Trigonal Au3TaS3Te from first principles

Au3TaS3Te was modelled from Cu3TaS3Te (R3m; itself a constructed crystal) by replacing Cu by Au.

We optimised the atoms and lattice with plane-wave PBEsol in VASP, keeping the symmetry. For comparison we relaxed it with the hybrid HSE06 (VASP) and the machine-learned potential MACE-MPA-0.

Computing times, on virtual CPUs of a shared Intel Xeon server
Method | k-points | One run
PBEsol (VASP) | 4×4×4 | 60 s on 1 CPU
r2SCAN (VASP) | 4×4×4 | 4.2 min on 1 CPU
TASK (VASP) | 4×4×4 | 4.3 min on 1 CPU
M08-HX (VASP) | 3×3×3 | 3.2 min on 8 CPUs
HSE06 (VASP) | 3×3×3 | 2.1 min on 16 CPUs
MACE-MPA-0 | n/a | under 1 s on 1 CPU
One run is the wall time to compute the 8-atom cell from scratch, at fixed geometry with those k-points, plus any analysis of its bands, orbitals and charges, which differs between methods. Semilocal runs correct the energies, forces and stresses of HSE06 (VASP) for a coarse k-mesh, and a single run's time leaves them out.

Spin-orbit coupling is left out of the properties listed below, though the crystal holds Te. The formation energy's elemental references include the S8 molecule. The HSE06 k-mesh is coarse, which can put its gap about 0.05 eV off.

Band gap (eV): PBEsol gives 0.62, HSE06 gives 1.45
Formation energy (eV/atom): PBEsol gives −0.329, HSE06 gives −0.410, MACE-MPA-0 gives −0.321
Volume per atom (Å³): PBEsol gives 25.97, HSE06 gives 27.42, MACE-MPA-0 gives 27.16
Bulk modulus (GPa): PBEsol gives 38, MACE-MPA-0 gives 20
Harmonic-mean electron mass (m_e): PBEsol gives 0.229, HSE06 gives 0.281

In PBEsol the gap is indirect; the valence edge is mainly Au d and S p; the conduction edge is mainly Au s and S s. M08-HX typically makes a semiconductor's gap 2.1 eV too wide. The hybrid M08-HX in the program VASP disagrees on the band gap, giving 3.70 eV.

At 0 K, PBEsol finds no imaginary vibration at the zone centre.

The crystal is trigonal (R3m). Its primitive cell in fractional coordinates:
a, b, c = 5.93, 5.93, 5.93 Å; α, β, γ = 92.69°, 92.69°, 92.69°
S 0.9368 0.3803 0.9368
S 0.9368 0.9368 0.3803
S 0.3803 0.9368 0.9368
Au 0.1722 0.6644 0.1722
Au 0.1722 0.1722 0.6644
Au 0.6644 0.1722 0.1722
Te 0.45 0.45 0.45
Ta 0.1664 0.1664 0.1664